Relaxed surfaces of SrNa3Nb4O12 (Im-3)

Miller indices refer to the conventional cell with roughly a = 7.9 Å. A slab's termination, or an adsorbate's site, needn't be the most stable one. Unless it was free, the lattice is the bulk crystal's, which may come from another functional.

A (100) slab (9 Na, 12 Nb, 36 O and 3 Sr atoms), relaxed in r2SCAN with the first 20 atoms held:
60
Lattice="7.8502 0 0 0 7.8502 0 0 0 25.501" pbc="T T F"
O 1.748 3.925 11.625
O 6.102 3.925 11.625
O 0 1.674 11.699
O 0 6.176 11.699
Nb 1.963 1.963 11.913
Nb 5.888 1.963 11.913
Nb 1.963 5.888 11.913
Nb 5.888 5.888 11.913
O 3.925 2.251 12.128
O 3.925 5.599 12.128
O 2.177 0 12.202
O 5.673 0 12.202
Sr 0 0 13.876
Na 3.925 0 13.876
O 1.674 2.177 13.876
O 6.176 2.177 13.876
Na 0 3.925 13.876
Na 3.925 3.925 13.876
O 1.674 5.673 13.876
O 6.176 5.673 13.876
O 3.925 2.034 7.549
O 3.925 5.816 7.549
O 1.955 0 7.736
O 5.895 0 7.736
O 0 1.991 7.934
O 0 5.86 7.934
Nb 2.002 1.928 8.028
Nb 5.848 1.928 8.028
Nb 2.002 5.922 8.028
Nb 5.848 5.922 8.028
O 1.992 3.925 8.171
O 5.858 3.925 8.171
Na 0 0 9.843
Na 0 3.925 9.806
O 2.267 1.741 9.876
O 5.583 1.741 9.876
O 2.267 6.109 9.876
O 5.583 6.109 9.876
Sr 3.925 3.925 9.976
Na 3.925 0 10.104
O 2.201 0 15.574
O 5.649 0 15.574
O 3.925 2.287 15.597
O 3.925 5.563 15.597
Nb 1.985 1.946 15.95
Nb 5.865 1.946 15.95
Nb 1.985 5.904 15.95
Nb 5.865 5.904 15.95
O 0 1.657 16.08
O 1.738 3.925 16.085
O 6.112 3.925 16.085
O 0 6.193 16.08
Na 0 3.925 17.558
Na 0 0 17.746
Sr 3.925 3.925 17.7
Na 3.925 0 17.806
O 2.281 1.846 17.778
O 5.569 1.846 17.778
O 2.281 6.005 17.778
O 5.569 6.005 17.778

A (110) slab (6 Na, 8 Nb, 24 O and 2 Sr atoms), relaxed in r2SCAN with the first 16 atoms held:
40
Lattice="6.7985 0 0 -2.2662 6.4097 0 0 0 26.1466" pbc="T T F"
O 1.976 3.41 11.607
Nb 1.133 1.602 11.659
Na 4.532 1.602 11.659
Na 0 4.807 11.659
Nb 3.399 4.807 11.659
O -1.976 6.205 11.712
O -0.29 2.256 12.896
O 2.309 5.931 12.896
O 2.223 1.094 13.251
O 4.242 3.949 13.251
O -0.043 4.837 14.08
Sr 0 0 14.435
Nb 3.399 0 14.435
Nb -1.133 3.205 14.435
Na 2.266 3.205 14.435
O 4.575 1.572 14.79
O 2.235 0.726 7.842
O 4.593 4.061 7.842
O 4.734 1.46 8.743
Na -2.191 6.356 8.667
Sr 2.409 3.104 8.877
Nb 3.406 0.014 9.016
Nb 5.655 3.194 9.016
O 0.329 4.575 9.021
O 0.354 1.989 9.868
O 2.775 5.413 9.868
O 2.711 0.753 10.569
O 4.726 3.603 10.569
O 0.432 2.33 15.509
O 2.48 5.226 15.509
O 2.438 0.394 16.063
O 4.974 3.98 16.063
Nb 1.072 1.722 17.146
Nb 3.266 4.825 17.146
O -2.236 6.388 17.211
Na 4.59 1.561 17.304
O 2.665 2.923 17.35
Na -0.069 4.856 17.411
O -0.055 2.588 18.208
O 2.074 5.599 18.208

A (310) slab (15 Na, 20 Nb, 60 O and 5 Sr atoms), relaxed in r2SCAN with the first 40 atoms held:
100
Lattice="7.8502 0 0 -3.9251 12.4123 0 0 0 28.7591" pbc="T T F"
Nb 1.963 0 11.953
Nb 5.888 0 11.953
Na 0 6.206 11.953
Na 3.925 6.206 11.953
O 0 0.112 12.294
O -1.748 8.341 12.665
O 1.748 8.341 12.665
O 2.251 1.794 12.777
O 5.599 1.794 12.777
O 3.925 4.018 12.989
Nb 1.963 3.724 13.194
Nb 5.888 3.724 13.194
Na 0 9.93 13.194
Sr 3.925 9.93 13.194
O 0 3.429 13.4
O -1.674 5.653 13.612
O 1.674 5.653 13.612
O -1.748 11.518 13.724
O 1.748 11.518 13.724
O 3.925 7.335 14.094
Na 0 1.241 14.436
Na 3.925 1.241 14.436
Nb -1.963 7.447 14.436
Nb 1.963 7.447 14.436
O 0 7.56 14.777
O 2.177 3.377 15.147
O 5.673 3.377 15.147
O -2.251 9.241 15.26
O 2.251 9.241 15.26
O 3.925 11.466 15.471
Sr 0 4.965 15.677
Na 3.925 4.965 15.677
Nb -1.963 11.171 15.677
Nb 1.963 11.171 15.677
O 0 10.877 15.883
O 2.251 0.688 16.094
O 5.599 0.688 16.094
O 2.177 6.553 16.206
O 5.673 6.553 16.206
O 0 2.37 16.577
O 1.997 5.902 7.868
O 5.853 5.902 7.868
Na 3.925 7.447 8.079
Sr 0 7.493 8.209
O -2.065 8.811 8.773
O 2.065 8.811 8.773
O 0 4.603 9.276
O 3.925 4.609 9.537
Nb 1.93 5.084 9.487
Nb 5.92 5.084 9.487
Na 0 11.16 9.747
Na 3.925 11.725 9.669
O 1.853 0.786 10.238
O 5.997 0.786 10.238
O -1.741 6.618 10.472
O 1.741 6.618 10.472
O 0 8.879 10.517
Nb -2.006 8.746 10.625
Nb 2.006 8.746 10.625
Na 0 2.42 10.796
Sr 3.925 2.379 10.834
O 3.925 8.339 10.912
O -2.276 10.584 11.074
O 2.276 10.584 11.074
O 1.821 3.921 11.216
O 6.029 3.921 11.216
O 0 12.202 11.741
Nb 1.975 2.489 16.911
Nb 5.875 2.489 16.911
Na 0 8.651 16.908
Na 3.925 8.766 16.947
O 3.925 2.593 17.266
O -2.169 10.781 17.66
O 2.169 10.781 17.66
O 0 6.28 17.885
O 1.701 4.19 18.003
O 6.15 4.19 18.003
Na 3.925 12.394 17.953
Nb 1.986 6.177 18.067
Nb 5.864 6.177 18.067
Sr 0 12.349 18.05
O 3.925 5.854 18.289
O 1.777 1.34 18.64
O 6.073 1.34 18.64
O -1.98 7.84 18.966
O 1.98 7.84 18.966
O 0 9.791 19.026
Nb -1.986 9.887 19.334
Nb 1.986 9.887 19.334
O 3.925 9.668 19.397
Na 3.925 3.55 19.641
Na 0 3.503 19.702
O 3.925 0.894 20.409
Nb 1.922 1.081 20.5
Nb 5.928 1.081 20.5
O -1.866 11.275 20.511
O 1.866 11.275 20.511
O 0 0.771 20.744
O 1.953 2.782 21.003
O 5.897 2.782 21.003

A (611) slab (27 Na, 36 Nb, 108 O and 9 Sr atoms), relaxed in r2SCAN with the first 79 atoms held:
180
Lattice="11.1019 0 0 0 17.1092 0 0 0 27.5131" pbc="T T F"
O 2.723 8.659 11.442
Nb 0 0.45 11.523
Nb 5.551 0.45 11.523
O 4.012 1.72 11.527
Sr 0 9.005 11.523
Na 5.551 9.005 11.523
O 7.09 16.29 11.52
O 8.379 9.351 11.605
O 1.184 2.048 11.68
O 9.563 1.587 12.088
O 6.735 1.95 12.097
O 10.747 11.655 12.148
Nb 2.775 3.152 12.16
Nb 8.326 3.152 12.16
O 9.918 4.353 12.223
O 7.09 4.716 12.233
Na 2.775 11.706 12.16
Na 8.326 11.706 12.16
O 5.906 11.757 12.172
O 4.367 4.255 12.64
O 8.274 14.062 12.715
O 1.539 4.584 12.794
Nb 0 5.853 12.797
Nb 5.551 5.853 12.797
O 9.563 7.123 12.8
Na 0 14.408 12.797
Sr 5.551 14.408 12.797
O 2.828 14.754 12.878
O 6.735 7.451 12.954
Na 2.775 0 13.434
Na 8.326 0 13.434
O 0.355 0.051 13.446
O 4.012 6.99 13.361
O 1.184 7.353 13.371
Nb 2.775 8.555 13.434
Nb 8.326 8.555 13.434
O 5.196 17.058 13.422
O 4.367 9.756 13.497
O 1.539 10.119 13.506
O 9.918 9.658 13.914
O 2.723 2.356 13.989
Sr 0 2.701 14.07
Na 5.551 2.701 14.07
O 7.09 9.987 14.067
Nb 0 11.256 14.07
Nb 5.551 11.256 14.07
O 4.012 12.525 14.074
O 8.379 3.047 14.152
O 1.184 12.854 14.227
O 9.563 12.393 14.635
O 6.735 12.756 14.644
Na 2.775 5.403 14.707
Na 8.326 5.403 14.707
O 10.747 5.352 14.695
O 5.906 5.454 14.719
Nb 2.775 13.957 14.707
Nb 8.326 13.957 14.707
O 9.918 15.159 14.77
O 7.09 15.522 14.78
O 4.367 15.061 15.187
O 9.563 0.819 15.347
O 8.274 7.758 15.262
Na 0 8.104 15.344
Sr 5.551 8.104 15.344
O 1.539 15.39 15.341
Nb 0 16.659 15.344
Nb 5.551 16.659 15.344
O 2.828 8.45 15.425
O 6.735 1.148 15.5
O 4.012 0.687 15.908
O 1.184 1.05 15.918
Nb 2.775 2.251 15.981
Nb 8.326 2.251 15.981
O 4.367 3.453 16.044
Na 2.775 10.806 15.981
O 5.196 10.755 15.969
Na 8.326 10.806 15.981
O 0.355 10.857 15.993
O 1.539 3.816 16.053
O 0.104 0.225 7.007
O 9.101 2.706 7.395
Nb 10.736 1.712 7.862
O 1.263 5.659 8.025
O 3.715 2.759 8.077
O 0.976 2.932 8.192
Nb 2.683 4.18 8.427
O 4.116 5.451 8.449
Nb 8.397 4.176 8.466
O 6.82 5.224 8.503
O 9.759 5.291 8.893
O 4.149 8.181 8.917
O 2.637 15.249 8.879
Sr 11.097 15.536 8.926
Nb 0.123 6.802 9.008
Nb 5.441 6.804 9.027
O 1.328 8.281 9.141
Na 5.924 15.72 9.068
O 8.378 15.747 9.115
O 9.669 8.035 9.246
Na 3.288 0.72 9.313
O 6.927 8.026 9.461
O 10.512 0.983 9.565
O 7.012 10.894 9.602
O 5.839 0.938 9.705
Nb 2.813 9.439 9.715
Nb 8.309 9.458 9.703
O 9.84 10.722 9.731
Na 8.159 0.805 9.921
O 8.177 3.247 10.067
Sr 5.445 3.423 10.132
O 4.292 10.659 10.123
O 1.488 10.853 10.107
O 9.7 13.493 10.094
O 2.671 4.053 10.323
O 6.768 13.698 10.308
Na 0.156 3.745 10.41
Nb 5.598 12.096 10.36
Nb 11.05 12.126 10.362
O 4.101 13.324 10.642
O 1.217 13.604 10.632
Nb 2.81 14.876 10.643
Nb 8.342 14.879 10.73
O 0.384 6.322 10.832
O 5.211 6.29 10.815
O 4.366 16.053 10.94
O 1.471 16.459 10.886
Na 8.254 6.415 10.953
Na 2.801 6.268 11.183
O 9.934 15.98 11.33
O 9.954 3.339 16.46
O 7.151 3.812 16.463
Sr 0.082 13.383 16.478
O 3.957 6.171 16.635
O 2.664 13.099 16.564
Nb 0.026 4.871 16.702
Nb 5.588 4.919 16.708
O 1.143 6.604 16.778
O 8.317 13.946 16.802
Na 5.533 13.883 16.934
O 9.536 6.066 17.134
Na 8.152 16.486 17.06
O 6.658 6.565 17.165
O 5.843 16.32 17.182
Nb 2.777 7.528 17.279
Nb 8.364 7.622 17.323
O 9.93 8.855 17.279
O 10.526 16.035 17.271
O 7.167 9.357 17.375
Na 3.208 16.101 17.396
O 4.417 8.742 17.693
O 8.09 1.682 17.753
Sr 5.505 1.791 17.78
O 2.856 2.145 17.871
O 1.599 9.154 17.875
O 9.523 11.725 17.989
Nb 5.574 10.245 18.052
Nb 0.099 10.258 18.08
Na 0.513 1.867 18.269
Na 8.453 4.267 18.31
Nb 2.799 12.943 18.43
Nb 8.345 13.044 18.406
O 5.325 4.363 18.457
Na 2.862 4.458 18.479
O 0.328 4.622 18.523
O 3.913 11.414 18.538
O 6.724 12.166 18.46
O 1.099 11.842 18.617
O 1.211 14.466 18.738
O 3.917 14.281 18.797
Nb 10.833 15.533 19.042
O 2.645 7.035 19.078
Sr 11.094 7.135 19.073
Na 5.74 7.23 19.167
O 8.414 7.43 19.177
O 9.227 14.411 19.483
Na 3.1 9.46 19.649
O 10.676 9.616 19.712
Na 8.283 9.586 19.782
O 5.848 9.669 19.751
O 0.107 17.033 19.881
